Relaxed surfaces of Al6MgNaTe10 (P1)

Miller indices refer to the conventional cell with roughly a = 10.5 Å, b = 10.4 Å, c = 10.5 Å, alpha = 89.2°, beta = 88.6°, gamma = 89.2°. A slab's termination, or an adsorbate's site, needn't be the most stable one. Unless it was free, the lattice is the bulk crystal's, which may come from another functional.

A (1-10) slab (24 Al, 4 Mg, 4 Na and 40 Te atoms), relaxed in r2SCAN+rVV10 with the first 24 atoms held:
72
Lattice="10.5397 0 0 -0.3015 14.807 0 0 0 28.8312" pbc="T T F"
Al 1.368 6.747 11.679
Al 8.682 8.072 11.696
Na 4.936 7.383 12.131
Te 1.55 2.463 12.165
Te 8.35 12.3 12.225
Te 5.995 4.374 12.736
Te 4.152 10.48 12.852
Te 4.885 14.797 13.259
Mg 3.411 3.98 13.626
Al 6.572 10.903 13.634
Te 2.5 6.584 14.001
Na 7.653 1.899 14.058
Te 7.529 8.454 14.059
Te 10.284 0.076 14.772
Te 0.188 10.87 15.405
Te 9.57 4.062 15.46
Al 9.515 8.517 15.949
Te 6.641 12.343 15.882
Te 3.168 2.501 16.021
Mg 0.577 6.368 15.988
Al 0.572 2.048 16.262
Al 9.244 12.888 16.257
Te 5.721 5.544 16.617
Te 4.025 9.307 16.64
Te 10.289 7.383 7.457
Te 0.392 3.485 8.126
Te 9.434 11.336 8.052
Te 6.896 4.861 8.354
Te 3.003 10.081 8.446
Al 9.319 5.528 8.935
Al 0.545 9.367 8.885
Mg 0.275 13.463 9.037
Al 10.189 1.194 9.145
Te 4.281 1.897 9.28
Te 5.646 12.872 9.275
Al 2.357 3.649 9.919
Te 3.083 6.123 9.853
Te 6.891 8.644 9.939
Al 7.589 11.13 9.898
Al 6.267 3.393 10.353
Al 3.656 11.518 10.48
Te 8.185 1.533 10.859
Te 1.799 13.236 11.278
Al 6.554 14.114 11.412
Al 3.405 0.694 11.49
Te 9.537 5.551 11.611
Te 0.475 9.287 11.56
Al 7.775 3.995 17.29
Al 1.988 10.934 17.301
Te 2.816 13.41 17.485
Te 6.896 1.509 17.57
Al 5.994 10.674 17.837
Al 3.716 4.236 17.912
Te 7.994 8.942 18.211
Te 1.785 5.921 18.459
Al 6.605 6.758 18.799
Te 0.509 1.952 18.917
Al 3.16 8.11 18.876
Te 9.289 12.958 18.906
Al 8.78 0.641 19.24
Al 1.072 14.253 19.26
Te 1.32 9.832 19.627
Te 8.348 4.943 19.693
Al 6.645 2.859 19.995
Te 5.76 11.923 20.094
Mg 3.043 11.967 20.176
Na 4.867 0.121 20.335
Te 4.161 3.271 20.296
Te 4.944 7.424 20.652
Na 7.14 9.547 21.206
Te 7.735 1.117 21.552
Te 1.891 13.94 21.651

A (01-1) slab (24 Al, 4 Mg, 4 Na and 40 Te atoms), relaxed in r2SCAN+rVV10 with the first 23 atoms held:
72
Lattice="10.481 0 0 0.3102 14.8435 0 0 0 28.9069" pbc="T T F"
Te 4.492 5.455 12.236
Te 6.316 9.075 12.323
Al 9.63 1.836 12.587
Al 1.05 12.711 12.71
Te 7.028 2.34 12.915
Al 9.772 6.263 12.897
Mg 0.83 8.456 12.897
Te 3.619 12.178 13.082
Te 0.615 3.911 13.384
Te 9.929 10.792 13.518
Te 10.733 14.757 14.112
Na 2.67 1.592 14.795
Te 7.852 6.126 14.825
Te 2.804 8.192 14.902
Al 6.847 3.693 15.218
Al 3.711 10.668 15.253
Te 5.495 14.511 15.644
Te 4.41 4.102 15.896
Te 6.14 10.264 16.105
Te 8.594 2.321 16.682
Na 5.282 7.148 16.659
Te 1.925 12.043 16.655
Al 8.937 6.474 17.214
Te 2.515 0.924 7.347
Te 8.377 13.545 7.266
Na 3.347 9.254 7.562
Te 5.457 7.132 8.226
Na 5.657 14.753 8.333
Te 4.62 11.754 8.53
Te 6.127 3.029 8.658
Al 7.138 11.877 8.836
Al 3.622 2.657 8.914
Te 1.934 4.714 9.134
Te 8.788 9.79 9.183
Al 9.251 14.042 9.642
Al 1.511 0.45 9.681
Te 9.681 1.731 9.925
Al 3.635 6.604 9.992
Te 1.074 12.789 10.03
Al 7.092 7.935 10.087
Te 2.109 8.672 10.358
Te 8.504 5.727 10.552
Al 6.481 4.104 11.018
Mg 4.193 10.449 10.986
Te 7.334 13.221 11.251
Te 3.348 1.362 11.361
Al 2.469 3.865 11.582
Al 8.213 10.738 11.627
Te 9.724 9.027 17.249
Al 1.617 7.853 17.275
Te 0.819 5.318 17.382
Al 3.69 13.934 17.428
Al 6.847 0.444 17.49
Te 1.973 1.235 17.808
Te 8.519 13.021 17.807
Mg 3.966 3.134 18.532
Al 6.549 11.303 18.488
Te 7.088 5.904 18.906
Al 2.666 10.939 18.986
Al 7.835 3.422 19.058
Te 3.367 8.463 19.056
Te 4.565 12.723 19.615
Te 6.056 1.576 19.702
Al 10.162 13.458 19.839
Al 9.538 9.115 19.933
Mg 0.369 1.11 20.017
Al 0.949 5.302 20.117
Te 7.11 9.784 20.46
Te 3.34 4.675 20.658
Te 0.657 11.173 20.704
Te 9.692 3.382 20.893
Te 10.431 7.279 21.442

A (10-1) slab (24 Al, 4 Mg, 4 Na and 40 Te atoms), relaxed in r2SCAN+rVV10 with the first 28 atoms held:
72
Lattice="10.4038 0 0 -0.1129 15.0392 0 0 0 29.438" pbc="T T F"
Al 3.474 0.758 12.045
Al 6.834 14.388 12.011
Te 9.55 5.741 12.132
Al 1.563 6.911 12.239
Al 8.761 8.306 12.285
Te 0.743 9.424 12.261
Te 8.525 12.473 12.783
Te 1.797 2.668 12.881
Te 6.04 4.351 13.355
Te 4.264 10.839 13.422
Te 5.236 0.072 13.831
Al 6.721 11.125 14.205
Al 3.609 4.097 14.256
Te 2.821 6.59 14.515
Te 7.551 8.65 14.631
Na 2.458 13.267 14.685
Na 7.723 1.913 14.753
Te 10.169 15.017 15.245
Te 9.598 4.194 15.915
Te 0.451 11.028 16.089
Mg 0.743 6.451 16.363
Al 9.593 8.634 16.401
Te 3.512 2.712 16.513
Te 6.828 12.54 16.486
Mg 0.773 2.077 16.797
Al 9.414 13.143 16.821
Te 5.943 5.762 17.181
Te 4.279 9.483 17.162
Te 10.324 7.239 7.904
Na 7.373 7.837 8.038
Te 9.166 11.461 8.42
Te 0.601 3.265 8.773
Te 7.036 4.741 8.935
Te 2.868 11.014 8.852
Mg 0.854 13.088 9.143
Al 10.209 0.751 9.414
Mg 0.566 9.471 9.385
Al 9.493 5.401 9.467
Te 4.403 1.919 9.863
Te 5.773 13.26 9.906
Te 3.265 6.164 10.439
Al 2.521 3.722 10.514
Al 7.623 11.391 10.465
Te 6.74 8.974 10.784
Al 6.408 3.304 10.989
Al 3.759 11.988 11.099
Te 8.403 1.462 11.404
Te 1.813 13.73 11.737
Al 7.931 4.086 17.835
Al 2.313 11.131 17.899
Te 3.211 13.611 18.047
Te 7.035 1.6 18.116
Al 3.934 4.474 18.404
Al 6.321 10.753 18.41
Te 8.328 9.056 18.789
Te 1.981 6.215 18.94
Al 6.871 6.913 19.386
Al 3.445 8.373 19.424
Te 9.506 13.248 19.47
Te 0.754 1.994 19.591
Al 1.42 14.545 19.816
Al 8.871 0.727 19.855
Te 8.425 4.952 20.292
Te 1.858 10.295 20.342
Al 3.637 12.43 20.517
Al 6.723 2.807 20.552
Te 4.203 3.169 20.654
Te 6.09 11.864 20.714
Te 5.233 7.779 21.196
Na 3.118 5.663 21.863
Te 7.78 1.128 22.142
Te 2.479 14.059 22.093

A (1-11) slab (24 Al, 4 Mg, 4 Na and 40 Te atoms), relaxed in r2SCAN+rVV10 with the first 22 atoms held:
72
Lattice="14.6861 0 0 7.306 12.8825 0 0 0 27.3659" pbc="T T F"
Al 5.931 4.359 12.026
Te 4.127 0.454 12.369
Te 14.574 5.767 12.358
Te 6.532 6.962 12.407
Mg 6.934 0.563 12.473
Al 18.998 10.496 13
Te 7.805 3.082 13.274
Te 3.59 4.36 13.312
Te 14.977 1.616 13.483
Te 17.215 8.66 13.464
Te 10.846 0.088 13.568
Al 4.352 6.853 13.883
Al 14.234 4.018 14.356
Te 11.579 4.036 14.52
Te 6.531 10.485 14.457
Te 14.519 11.592 14.588
Al 13.197 0.17 14.805
Te 13.117 8.057 15.618
Te 10.263 11.299 15.568
Te 9.065 7.349 15.703
Al 16.768 12.329 15.78
Mg 7.344 3.141 16.008
Te 14.888 10.009 7.244
Te 10.818 8.621 7.489
Te 13.934 5.997 8.349
Te 7.155 7.448 8.347
Te 11.566 12.511 8.449
Al 13.19 8.474 8.488
Al 14.021 11.512 9.126
Te 17.736 6.782 9.459
Al 9.443 7.854 9.534
Te 1.775 2.918 9.642
Te 5.869 3.616 9.566
Na 16.494 9.598 10.029
Al 4.138 1.742 10.058
Na 9.089 3.14 10.143
Al 5.37 7.767 10.15
Te 8.514 0.002 10.304
Te 12.269 2.535 10.355
Al 12.713 5.095 10.436
Te 19.532 10.397 10.44
Mg 7.365 11.585 10.406
Al 14.558 1.389 10.757
Al 11.272 11.23 10.76
Te 13.305 9.581 10.982
Te 10.344 5.963 11.131
Al 16.828 5.061 11.153
Te 9.205 9.823 11.412
Al 11.386 6.138 16.145
Al 12.64 12.44 16.069
Te 4.725 2.097 16.309
Te 15.806 4.59 16.335
Al 7.137 5.747 16.507
Te 4.873 7.109 16.512
Na 16.287 7.89 16.483
Na 1.552 1.484 16.574
Al 19.981 9.774 16.692
Al 11.47 2.775 16.871
Te 13.225 0.91 17.28
Te 9.169 1.571 17.349
Al 9.113 9.393 17.253
Te 17.643 10.561 17.453
Mg 14.048 5.828 17.954
Al 13.118 8.936 18.108
Al 10.798 11.475 18.337
Te 11.462 4.895 18.48
Te 7.057 10.134 18.547
Te 13.514 11.758 18.498
Al 4.802 1.298 18.853
Te 10.725 9.027 19.308
Te 14.903 7.87 19.53
Te 2.409 0.55 19.58
